Relaxed structures: Pna21 LiB3O5(100) on C2/m AlNbO4(110)

2 cells of LiB3O5(100) on 2 of AlNbO4(110), with [010] along [1-12]; the film is strained by +4.2% and −0.7% in the plane and −0.2% along its normal. The learned potential PET-MAD placed the film on the substrate, for up to three pairs of terminations. DFT then relaxed up to 6 Å on each side of the interface, with the rest of the substrate held and the rest of the film rigid, and the same atoms of each slab alone.

The interface (24 Al, 60 B, 20 Li, 24 Nb and 196 O atoms), relaxed in r2SCAN+rVV10:
324
Lattice="-4.4462 6.1866 0 -8.2298 -6.1866 0 0 0 56" pbc="T T F"
O -10.573 -0.026 7.061
O -4.235 -0.026 7.061
O -8.838 2.087 7.416
O -2.5 2.087 7.416
O -8.675 -1.704 7.533
O -2.337 -1.704 7.533
Al -8.878 0.165 7.705
Al -2.54 0.165 7.705
O -7.07 0.463 7.819
O -0.732 0.463 7.819
Nb -8.951 -3.448 7.983
Nb -7.06 2.739 7.983
O -7.184 -4.009 8.432
O -5.292 2.178 8.432
Nb -11.686 -0.088 8.515
Nb -5.348 -0.088 8.515
O -5.53 -1.879 8.769
O -3.638 4.307 8.769
Al -5.476 -3.663 9.005
Al -3.585 2.523 9.005
O -9.678 0.585 9.302
O -3.34 0.585 9.302
O -9.759 -3.369 9.631
O -7.867 2.817 9.631
O -11.825 0.338 10.563
O -5.487 0.338 10.563
O -5.599 -3.661 10.909
O -3.707 2.526 10.909
Al -9.973 0.57 11.16
Al -3.635 0.57 11.16
O -9.787 -1.235 11.415
O -3.448 -1.235 11.415
Nb -9.929 -3.009 11.55
Nb -8.037 3.178 11.55
O -8.211 0.881 11.692
O -1.873 0.881 11.692
O -8.25 -3.587 12.072
O -6.358 2.6 12.072
Nb -8.409 -5.885 12.241
Nb -6.518 0.302 12.241
O -6.652 -1.481 12.369
O -4.761 4.705 12.369
Al -6.505 -3.295 12.588
Al -4.613 2.892 12.588
O -10.84 0.944 12.808
O -4.502 0.944 12.808
O -4.657 -3.073 13.142
O -2.765 3.113 13.142
O -8.463 -5.494 14.161
O -6.572 0.693 14.161
O -6.726 -3.325 14.496
O -4.834 2.862 14.496
Al -11.061 0.914 14.716
Al -4.723 0.914 14.716
O -10.914 -0.9 14.935
O -4.576 -0.9 14.935
Nb -4.711 -2.683 15.063
Nb -2.819 3.504 15.063
O -9.316 1.206 15.232
O -2.978 1.206 15.232
O -9.362 -3.247 15.642
O -7.47 2.94 15.642
Nb -7.63 0.642 15.811
Nb -1.292 0.642 15.811
O -7.765 -1.141 15.939
O -5.873 5.046 15.939
Al -7.617 -2.955 16.158
Al -5.725 3.232 16.158
O -7.506 -4.903 16.378
O -5.614 1.284 16.378
O -5.769 -2.733 16.713
O -3.877 3.453 16.713
O -7.684 1.033 17.732
O -1.346 1.033 17.732
O -7.838 -2.984 18.066
O -5.947 3.202 18.066
Al -7.727 -4.932 18.287
Al -5.835 1.254 18.287
O -12.026 -0.559 18.505
O -5.688 -0.559 18.505
Nb -5.823 -2.343 18.633
Nb -3.931 3.844 18.633
O -10.429 1.546 18.802
O -4.091 1.546 18.802
O -10.474 -2.907 19.212
O -4.136 -2.907 19.212
Nb -8.742 0.982 19.381
Nb -2.404 0.982 19.381
O -8.877 -0.801 19.509
O -2.539 -0.801 19.509
Al -8.729 -2.615 19.728
Al -6.838 3.572 19.728
O -8.618 -4.563 19.948
O -6.727 1.624 19.948
O -6.881 -2.393 20.283
O -4.989 3.794 20.283
O -8.796 1.373 21.302
O -2.458 1.373 21.302
O -8.951 -2.644 21.637
O -7.059 3.542 21.637
Al -8.84 -4.592 21.857
Al -6.948 1.595 21.857
O -6.8 -0.219 22.075
O -0.462 -0.219 22.075
Nb -6.935 -2.003 22.203
Nb -5.043 4.184 22.203
O -5.211 1.898 22.339
O -7.107 -4.296 22.366
O -5.248 -2.578 22.743
O -3.356 3.61 22.793
Nb -3.538 1.318 22.915
O -3.671 -0.459 22.962
Nb -9.874 1.315 22.95
O -9.983 -0.472 23.058
Al -3.497 -2.255 23.246
Al -9.825 -2.276 23.287
O -7.85 1.961 23.528
O -1.516 1.959 23.545
O -6.097 4.16 23.849
O -7.951 -2.042 23.918
O -3.73 1.594 24.835
O -9.98 1.678 24.848
O -3.771 -2.169 25.08
O -10.057 -2.313 25.174
Al -8.072 1.925 25.402
Al -1.648 1.922 25.445
O -7.977 0.108 25.724
O -1.571 0.143 25.666
Nb -6.229 4.539 25.811
Nb -8.079 -1.679 25.873
O -6.324 2.286 25.907
O -8.149 -3.925 26.043
O -4.506 3.983 26.445
O -6.389 -2.128 26.546
Nb -4.59 1.764 26.507
Nb -6.408 -4.495 26.634
Al -10.957 -1.959 26.713
Al -4.577 -1.886 26.688
O -11.083 -0.117 26.699
O -8.984 2.443 26.923
O -4.813 0.002 26.981
O -2.73 2.333 26.987
O -2.889 -1.66 27.346
O -9.277 -1.852 27.512
O -6.398 -4.395 28.63
O -5.169 2.379 28.623
Li -2.461 -0.411 28.667
B -9.243 -1.472 28.95
O -9.236 -0.005 28.978
B -10.398 0.632 29.221
B -5.943 3.476 29.276
B -5.114 1.206 29.371
O -5.527 4.704 29.387
O -8.06 -2.095 29.579
O -10.445 -2.021 29.634
O -3.854 0.655 29.629
O -7.068 2.987 29.939
Li -7.737 -4.075 29.98
O -6.215 0.755 30.016
O -11.307 0.133 30.145
B -11.184 -1.217 30.446
B -7.081 1.745 30.489
B -7.575 -1.574 30.735
B -3.307 1.373 30.685
O -1.98 1.169 30.987
O -6.267 -1.906 31.109
Li -5.441 5.377 31.203
O -4.081 2.253 31.334
O -8.314 -0.79 31.545
O -7.821 1.533 31.598
O -3.618 4.586 31.575
Li -4.824 -3.351 31.841
B -9.625 -4.135 31.917
O -8.273 -4.284 31.975
O -4.268 -1.287 32.034
B -5.604 -1.018 31.957
B -3.543 3.295 32.227
B -7.708 0.242 32.343
O -10.36 -3.219 32.6
O -6.273 -0.044 32.654
O -6.423 4.546 32.787
O -10.499 1.524 32.868
B -7.476 -4.338 33.201
B -3.385 -1.258 33.184
O -4.385 3.332 33.431
B -9.845 0.531 33.534
B -5.742 3.568 33.454
O -8.477 0.384 33.579
O -7.54 -2.995 33.813
O -3.399 0.093 33.784
O -8.046 -5.314 34.129
O -3.931 -2.221 34.129
Li -9.355 -2.146 34.061
Li -5.24 0.947 34.061
O -10.511 -0.434 34.287
O -6.396 2.659 34.287
B -11.794 -0.112 34.73
B -7.679 2.981 34.73
B -6.72 -2.74 34.864
B -2.605 0.353 34.864
O -6.618 -1.409 35.269
O -2.503 1.684 35.269
O -6.058 -3.714 35.51
O -1.943 -0.62 35.51
Li -7.887 0.227 35.527
Li -3.772 3.32 35.527
O -8.151 2.267 35.796
O -4.036 5.36 35.796
O -9.471 -2.79 36.122
B -5.579 -1.063 36.124
O -5.356 0.303 36.122
B -1.464 2.031 36.124
B -4.97 -3.487 36.435
B -0.855 -0.394 36.435
O -4.887 -2.019 36.818
O -0.772 1.074 36.818
O -9.169 -0.473 36.927
O -5.054 2.62 36.927
B -9.247 -1.942 37.306
B -5.132 1.151 37.306
B -9.858 0.486 37.618
O -9.636 1.852 37.62
B -5.743 3.58 37.618
O -5.521 4.945 37.62
O -7.982 -2.373 37.947
O -3.868 0.721 37.947
Li -7.72 -4.412 38.217
O -10.337 -2.165 38.227
Li -3.605 -1.319 38.217
O -6.222 0.929 38.227
O -10.894 0.138 38.475
O -6.779 3.231 38.475
B -10.999 -1.193 38.878
B -6.884 1.9 38.878
B -7.511 -1.659 39.014
B -3.396 1.434 39.014
O -6.229 -1.98 39.458
O -2.114 1.113 39.458
O -8.208 -0.676 39.617
O -4.093 2.418 39.617
Li -5.072 -3.692 39.679
Li -0.957 -0.599 39.679
O -7.688 1.641 39.952
O -3.574 4.734 39.952
O -8.343 -4.339 40.271
O -4.228 -1.246 40.271
B -5.588 -1.056 40.272
B -1.473 2.037 40.272
B -7.666 0.286 40.559
B -3.551 3.38 40.559
O -10.375 -3.169 40.935
O -6.26 -0.075 40.935
O -10.539 1.475 41.093
O -6.424 4.568 41.093
B -7.499 -4.355 41.472
B -3.384 -1.262 41.472
O -8.514 0.3 41.757
B -9.873 0.49 41.757
O -4.399 3.394 41.757
B -5.758 3.584 41.757
O -7.524 -2.999 42.074
O -3.409 0.094 42.074
Li -9.355 -2.146 42.345
Li -5.24 0.947 42.345
O -8.046 -5.314 42.413
O -3.931 -2.221 42.413
O -10.511 -0.434 42.571
O -6.396 2.659 42.571
B -11.794 -0.112 43.014
B -7.679 2.981 43.014
B -6.72 -2.74 43.148
B -2.605 0.353 43.148
O -6.618 -1.409 43.553
O -2.503 1.684 43.553
O -6.058 -3.714 43.794
O -1.943 -0.62 43.794
Li -7.887 0.227 43.811
Li -3.772 3.32 43.811
O -8.151 2.267 44.08
O -4.036 5.36 44.08
B -9.673 -4.162 44.392
O -9.447 -2.796 44.37
B -5.558 -1.069 44.392
O -5.332 0.298 44.37
B -4.964 -3.486 44.714
B -0.849 -0.392 44.714
O -4.886 -2.023 45.107
O -0.772 1.07 45.107
O -9.164 -0.486 45.224
O -5.049 2.607 45.224
B -9.341 -1.956 45.567
B -5.226 1.138 45.567
B -9.833 0.49 45.918
O -9.598 1.849 45.899
B -5.718 3.584 45.918
O -5.483 4.942 45.899
O -8.206 -2.466 46.349
O -10.55 -2.136 46.348
O -4.091 0.627 46.349
O -6.435 0.957 46.348
Li -7.77 -4.431 46.668
Li -3.655 -1.337 46.668
O -10.873 0.171 46.794
O -6.759 3.264 46.794
B -11.066 -1.153 47.107
B -6.951 1.94 47.107
B -7.771 -1.884 47.485
B -3.657 1.209 47.485
Li -4.944 -3.502 47.83
Li -0.829 -0.409 47.83
O -8.33 -0.699 47.945
O -4.215 2.395 47.945
O -6.645 -2.374 48.086
O -2.53 0.719 48.086
O -7.705 1.572 48.211
O -3.591 4.665 48.211
O -8.55 -4.803 48.33
O -4.435 -1.71 48.33
B -7.423 0.211 48.425
B -3.308 3.304 48.425
B -5.681 -1.399 48.509
B -1.567 1.695 48.509
O -6.219 -0.166 48.931
O -2.104 2.928 48.931

The strained slab of Pna21 LiB3O5(100) alone (60 B, 20 Li and 100 O atoms), relaxed in r2SCAN+rVV10:
180
Lattice="-4.4462 6.1866 0 -8.2298 -6.1866 0 0 0 33.6" pbc="T T F"
O -9.249 -0.418 6.818
O -5.134 2.676 6.818
B -9.257 -1.687 7.301
B -10.251 0.463 7.266
B -5.141 1.406 7.301
B -6.136 3.557 7.266
O -10.174 1.751 7.43
O -6.059 4.845 7.431
O -8.049 -2.361 7.538
O -3.933 0.732 7.539
O -10.401 -2.3 7.745
O -11.463 -0.164 7.714
O -6.286 0.793 7.745
O -7.348 2.93 7.714
Li -7.586 -4.364 7.904
Li -3.471 -1.271 7.904
B -11.337 -1.414 8.257
B -7.223 1.68 8.257
B -7.472 -1.735 8.631
B -3.357 1.358 8.631
O -6.144 -1.938 8.93
O -2.028 1.155 8.93
Li -5.14 -3.769 9.088
Li -1.025 -0.676 9.088
O -8.245 -0.937 9.389
O -7.88 1.407 9.402
O -4.13 2.156 9.39
O -3.765 4.5 9.402
O -8.291 -4.299 9.841
B -9.651 -4.126 9.808
O -4.177 -1.205 9.842
B -5.537 -1.033 9.807
B -7.697 0.165 10.169
B -3.582 3.258 10.169
O -10.368 -3.185 10.489
O -6.253 -0.091 10.489
O -10.517 1.477 10.687
O -6.402 4.57 10.688
B -7.477 -4.35 11.061
B -3.362 -1.256 11.061
O -8.482 0.3 11.393
B -9.847 0.504 11.367
O -4.367 3.393 11.393
B -5.731 3.597 11.367
O -7.527 -3.001 11.663
O -3.412 0.093 11.663
Li -9.358 -2.144 11.924
Li -5.243 0.949 11.924
O -8.049 -5.312 11.992
O -3.934 -2.219 11.992
O -10.514 -0.432 12.15
O -6.399 2.661 12.15
B -11.797 -0.11 12.593
B -7.682 2.983 12.593
B -6.723 -2.738 12.727
B -2.608 0.355 12.727
O -6.621 -1.407 13.132
O -2.506 1.686 13.132
O -6.061 -3.712 13.373
O -1.946 -0.618 13.373
Li -7.89 0.229 13.39
Li -3.775 3.322 13.39
O -8.154 2.269 13.659
O -4.039 5.363 13.659
O -9.474 -2.788 13.985
B -5.581 -1.061 13.988
O -5.359 0.305 13.985
B -1.466 2.033 13.988
B -4.973 -3.485 14.298
B -0.858 -0.392 14.298
O -4.89 -2.017 14.681
O -0.775 1.076 14.681
O -9.172 -0.471 14.79
O -5.057 2.622 14.79
B -9.25 -1.94 15.169
B -5.135 1.154 15.169
B -9.861 0.488 15.481
O -9.639 1.854 15.483
B -5.746 3.582 15.481
O -5.524 4.947 15.483
O -7.985 -2.37 15.81
O -3.87 0.723 15.81
Li -7.723 -4.41 16.08
O -10.34 -2.163 16.091
Li -3.608 -1.316 16.08
O -6.225 0.931 16.091
O -10.897 0.14 16.338
O -6.782 3.233 16.338
B -11.002 -1.191 16.741
B -6.887 1.902 16.741
B -7.514 -1.657 16.877
B -3.399 1.436 16.877
O -6.231 -1.978 17.321
O -2.116 1.115 17.321
Li -5.074 -3.69 17.542
O -8.211 -0.674 17.48
Li -0.96 -0.597 17.542
O -4.096 2.42 17.48
O -7.691 1.643 17.815
O -3.576 4.736 17.815
O -8.346 -4.337 18.134
O -4.231 -1.244 18.134
B -5.591 -1.054 18.135
B -1.476 2.039 18.135
B -7.669 0.288 18.422
B -3.554 3.382 18.422
O -10.378 -3.167 18.798
O -6.263 -0.073 18.798
O -10.542 1.477 18.956
O -6.427 4.57 18.956
B -7.502 -4.353 19.335
B -3.387 -1.26 19.335
O -8.516 0.302 19.62
B -9.876 0.493 19.62
O -4.402 3.396 19.62
B -5.761 3.586 19.62
O -7.527 -2.997 19.937
O -3.412 0.096 19.937
Li -9.358 -2.144 20.209
Li -5.243 0.949 20.209
O -8.049 -5.312 20.277
O -3.934 -2.219 20.277
O -10.514 -0.432 20.434
O -6.399 2.661 20.434
B -11.797 -0.11 20.877
B -7.682 2.983 20.877
B -6.723 -2.738 21.011
B -2.608 0.355 21.011
O -6.621 -1.407 21.416
O -2.506 1.686 21.416
O -6.061 -3.712 21.658
O -1.946 -0.618 21.658
Li -7.89 0.229 21.674
Li -3.775 3.322 21.674
O -8.154 2.269 21.943
O -4.039 5.363 21.943
O -9.45 -2.794 22.233
O -5.335 0.3 22.233
B -9.676 -4.16 22.255
B -5.561 -1.067 22.255
B -4.966 -3.483 22.577
B -0.852 -0.39 22.577
O -4.889 -2.021 22.97
O -0.774 1.072 22.97
O -9.167 -0.484 23.087
O -5.052 2.609 23.087
B -9.343 -1.954 23.43
B -5.229 1.14 23.43
B -9.836 0.492 23.781
O -9.601 1.851 23.762
B -5.721 3.586 23.781
O -5.486 4.944 23.762
O -8.209 -2.464 24.212
O -10.553 -2.134 24.211
O -4.094 0.629 24.212
O -6.438 0.959 24.211
Li -7.773 -4.428 24.531
Li -3.658 -1.335 24.531
O -10.876 0.173 24.657
O -6.761 3.266 24.657
B -11.069 -1.151 24.97
B -6.954 1.942 24.97
B -7.774 -1.882 25.349
B -3.66 1.211 25.349
Li -4.947 -3.5 25.693
Li -0.832 -0.407 25.693
O -8.333 -0.697 25.808
O -4.218 2.397 25.808
O -6.648 -2.372 25.949
O -2.533 0.721 25.949
O -7.708 1.574 26.074
O -3.593 4.667 26.074
O -8.553 -4.801 26.193
O -4.438 -1.708 26.193
B -7.426 0.213 26.289
B -3.311 3.306 26.289
B -5.684 -1.396 26.372
B -1.569 1.697 26.372
O -6.222 -0.163 26.794
O -2.107 2.93 26.794

The interface (24 Al, 60 B, 20 Li, 24 Nb and 196 O atoms), relaxed in r2SCAN+rVV10:
324
Lattice="-4.4462 6.1866 0 -8.2298 -6.1866 0 0 0 57.6" pbc="T T F"
O -10.573 -0.026 6.673
O -4.235 -0.026 6.673
O -8.838 2.087 7.028
O -2.5 2.087 7.028
O -8.675 -1.704 7.145
O -2.337 -1.704 7.145
Al -8.878 0.165 7.317
Al -2.54 0.165 7.317
O -7.07 0.463 7.431
O -0.732 0.463 7.431
Nb -8.951 -3.448 7.595
Nb -7.06 2.739 7.595
O -7.184 -4.009 8.044
O -5.292 2.178 8.044
Nb -11.686 -0.088 8.126
Nb -5.348 -0.088 8.126
O -5.53 -1.879 8.381
O -3.638 4.307 8.381
Al -5.476 -3.663 8.617
Al -3.585 2.523 8.617
O -9.678 0.585 8.914
O -3.34 0.585 8.914
O -9.759 -3.369 9.243
O -7.867 2.817 9.243
O -11.825 0.338 10.175
O -5.487 0.338 10.175
O -5.599 -3.661 10.521
O -3.707 2.526 10.521
Al -9.973 0.57 10.772
Al -3.635 0.57 10.772
O -9.787 -1.235 11.027
O -3.448 -1.235 11.027
Nb -9.929 -3.009 11.162
Nb -8.037 3.178 11.162
O -8.211 0.881 11.304
O -1.873 0.881 11.304
O -8.25 -3.587 11.684
O -6.358 2.6 11.684
Nb -8.409 -5.885 11.853
Nb -6.518 0.302 11.853
O -6.652 -1.481 11.981
O -4.761 4.705 11.981
Al -6.505 -3.295 12.199
Al -4.613 2.892 12.199
O -10.84 0.944 12.42
O -4.502 0.944 12.42
O -4.657 -3.073 12.754
O -2.765 3.113 12.754
O -8.463 -5.494 13.773
O -6.572 0.693 13.773
O -6.726 -3.325 14.108
O -4.834 2.862 14.108
Al -11.061 0.914 14.328
Al -4.723 0.914 14.328
O -10.914 -0.9 14.547
O -4.576 -0.9 14.547
Nb -4.711 -2.683 14.675
Nb -2.819 3.504 14.675
O -9.316 1.206 14.844
O -2.978 1.206 14.844
O -9.362 -3.247 15.254
O -7.47 2.94 15.254
Nb -7.63 0.642 15.423
Nb -1.292 0.642 15.423
O -7.765 -1.141 15.551
O -5.873 5.046 15.551
Al -7.617 -2.955 15.77
Al -5.725 3.232 15.77
O -7.506 -4.903 15.99
O -5.614 1.284 15.99
O -5.769 -2.733 16.324
O -3.877 3.453 16.324
O -7.684 1.033 17.343
O -1.346 1.033 17.343
O -7.838 -2.984 17.678
O -5.947 3.202 17.678
Al -7.727 -4.932 17.898
Al -5.835 1.254 17.898
O -12.026 -0.559 18.117
O -5.688 -0.559 18.117
Nb -5.823 -2.343 18.245
Nb -3.931 3.844 18.245
O -10.429 1.546 18.414
O -4.091 1.546 18.414
O -10.474 -2.907 18.824
O -4.136 -2.907 18.824
Nb -8.742 0.982 18.993
Nb -2.404 0.982 18.993
O -8.877 -0.801 19.121
O -2.539 -0.801 19.121
Al -8.729 -2.615 19.34
Al -6.838 3.572 19.34
O -8.618 -4.563 19.56
O -6.727 1.624 19.56
O -6.881 -2.393 19.895
O -4.989 3.794 19.895
O -8.796 1.373 20.914
O -2.458 1.373 20.914
O -8.951 -2.644 21.248
O -7.059 3.542 21.248
Al -8.84 -4.592 21.468
Al -6.948 1.595 21.468
O -6.8 -0.219 21.687
O -0.462 -0.219 21.687
Nb -6.935 -2.003 21.815
Nb -5.043 4.184 21.815
O -7.098 -4.288 21.982
O -5.211 1.89 21.955
O -3.343 3.617 22.332
O -5.233 -2.57 22.378
Nb -3.533 1.319 22.523
O -10.009 -0.434 22.649
Nb -9.857 1.344 22.563
O -3.641 -0.461 22.694
Al -3.471 -2.281 22.881
Al -9.822 -2.239 22.861
O -7.832 1.937 23.141
O -1.509 1.953 23.115
O -7.991 -2.015 23.473
O -6.055 4.149 23.521
O -3.639 1.792 24.411
O -9.966 1.707 24.505
O -3.72 -2.365 24.726
O -10.118 -2.259 24.706
Al -1.715 1.951 24.959
Al -8.065 1.927 25.06
O -7.984 0.163 25.348
O -1.594 0.156 25.359
O -8.202 -3.937 25.515
Nb -8.143 -1.633 25.483
Nb -6.21 4.517 25.51
O -6.332 2.289 25.715
O -4.904 -0.101 25.808
O -6.41 -2.164 26.043
Nb -4.573 1.646 26.088
Nb -6.523 -4.452 26.179
Al -4.627 -1.866 26.18
O -4.507 3.985 26.234
Al -10.92 -1.935 26.305
O -11.134 -0.058 26.439
O -2.653 2.331 26.56
O -9.085 2.453 26.735
O -9.231 -1.78 26.999
O -2.967 -1.517 26.951
Li -2.209 0.606 27.446
O -4.218 0.98 28.014
O -6.989 -3.792 28.131
Li -5.135 -3.569 28.589
B -8.115 -3.623 28.812
O -9.069 -4.657 28.887
B -4.905 0.366 28.953
O -5.054 -1.018 29.155
O -8.341 -2.535 29.689
O -5.48 1.181 29.927
B -1.401 1.271 30.113
B -5.552 -1.564 30.32
O -1.653 -0.003 30.427
O -5.501 -2.903 30.48
B -9.306 -2.566 30.641
O -9.932 -3.797 30.953
B -5.863 0.693 31.114
O -10.186 0.936 31.081
O -6.058 -0.676 31.314
O -6.292 3.923 31.328
O -9.637 -1.443 31.377
B -5.721 -3.851 31.592
B -1.711 -0.809 31.611
B -9.489 -0.073 31.636
B -5.598 2.995 31.978
O -5.951 1.611 32.136
O -7.026 -3.507 32.264
O -2.922 -0.336 32.362
Li -2.963 1.712 32.477
O -4.991 5.612 32.489
O -8.542 0.187 32.649
O -9.12 2.516 32.574
Li -7.321 -1.486 32.65
O -4.415 3.291 32.673
B -4.321 4.629 33.104
B -8.469 1.5 33.161
B -7.503 -4.242 33.305
B -3.39 -1.105 33.374
O -8.81 -3.928 33.75
O -4.678 -0.801 33.823
O -11.252 0.982 33.942
O -7.141 4.073 33.952
Li -5.889 0.879 34.074
O -3.539 4.849 34.218
O -7.702 1.728 34.276
Li -10.123 -2.383 34.392
B -5.337 -1.75 34.579
O -6.698 -1.561 34.578
B -1.223 1.343 34.579
O -2.583 1.533 34.578
B -11.82 0 34.866
B -7.705 3.094 34.866
O -4.665 -2.731 35.242
O -0.55 0.362 35.242
O -8.948 -1.188 35.4
O -4.833 1.905 35.4
B -7.541 -1.545 35.779
B -3.426 1.549 35.779
B -9.614 -0.204 36.064
O -10.973 -0.014 36.064
B -5.499 2.89 36.064
O -6.858 3.08 36.064
O -7.516 -2.901 36.381
O -3.401 0.192 36.381
Li -5.686 -3.754 36.652
Li -1.571 -0.66 36.652
O -6.994 -0.585 36.72
O -2.879 2.508 36.72
O -8.976 0.721 36.878
O -4.861 3.814 36.878
B -7.693 0.399 37.321
B -3.578 3.492 37.321
B -8.32 -3.16 37.455
B -4.205 -0.067 37.455
O -8.423 -4.491 37.86
O -4.308 -1.398 37.86
O -8.983 -2.186 38.101
Li -11.6 0.06 38.118
O -4.868 0.907 38.101
Li -7.485 3.153 38.118
O -7.221 1.113 38.387
O -3.106 4.206 38.387
O -5.569 -3.11 38.713
B -5.347 -1.744 38.715
O -1.454 -0.017 38.713
B -1.232 1.349 38.715
B -10.07 -2.413 39.026
B -5.955 0.681 39.026
O -6.039 -0.787 39.409
O -1.924 2.306 39.409
O -10.318 0.76 39.518
O -6.203 3.853 39.518
B -5.794 -3.958 39.897
B -1.679 -0.865 39.897
O -9.851 -1.565 40.211
B -9.629 -0.2 40.209
O -5.736 1.528 40.211
B -5.514 2.894 40.209
O -7.058 -3.527 40.538
O -2.943 -0.434 40.538
Li -7.321 -1.488 40.808
Li -3.206 1.605 40.808
O -9.15 2.451 40.818
O -5.035 5.545 40.818
O -8.592 0.149 41.066
O -4.478 3.242 41.066
B -8.488 1.48 41.469
B -4.373 4.573 41.469
B -7.53 -4.241 41.605
B -3.415 -1.147 41.605
O -8.812 -3.92 42.049
O -4.697 -0.826 42.049
O -11.278 0.962 42.208
O -7.163 4.056 42.208
Li -9.969 -2.208 42.27
Li -5.854 0.886 42.27
O -7.683 1.739 42.543
O -3.568 4.832 42.543
B -5.337 -1.75 42.863
O -6.698 -1.561 42.862
B -1.223 1.343 42.863
O -2.583 1.533 42.862
B -11.82 0 43.15
B -7.705 3.094 43.15
O -4.665 -2.731 43.526
O -0.55 0.362 43.526
O -8.948 -1.188 43.684
O -4.833 1.905 43.684
B -7.541 -1.545 44.063
B -3.426 1.549 44.063
B -9.614 -0.204 44.348
O -10.973 -0.014 44.348
B -5.499 2.89 44.348
O -6.858 3.08 44.348
O -7.493 -2.887 44.699
O -3.378 0.206 44.699
Li -5.716 -3.77 44.835
Li -1.601 -0.676 44.835
O -6.981 -0.561 44.979
O -2.866 2.532 44.979
O -8.967 0.736 45.132
O -4.852 3.829 45.132
B -7.677 0.424 45.579
B -3.562 3.517 45.579
B -8.282 -3.116 45.796
B -4.167 -0.022 45.796
O -8.362 -4.443 46.262
O -4.247 -1.35 46.262
Li -11.474 0.122 46.319
Li -7.359 3.215 46.319
O -8.966 -2.13 46.392
O -4.851 0.963 46.392
O -7.218 1.173 46.613
O -3.103 4.266 46.613
O -5.619 -3.03 47.108
B -5.34 -1.64 47.091
O -1.504 0.064 47.108
B -1.225 1.453 47.091
B -10.079 -2.345 47.311
B -5.964 0.749 47.311
O -6.05 -0.685 47.694
O -10.183 0.851 47.734
O -1.935 2.408 47.694
O -6.068 3.945 47.734
B -9.755 2.165 48.019
B -5.64 5.258 48.019
O -9.941 -1.481 48.47
O -5.826 1.613 48.47
B -9.791 -0.153 48.644
B -5.676 2.94 48.644
O -9.011 2.447 49.102
O -4.896 5.541 49.102
O -9.264 0.212 49.854
O -5.149 3.305 49.854
B -8.591 1.46 50.058
B -4.476 4.554 50.058
Li -10.077 -1.365 50.656
Li -5.962 1.729 50.656
O -7.678 1.64 50.938
O -3.563 4.733 50.938
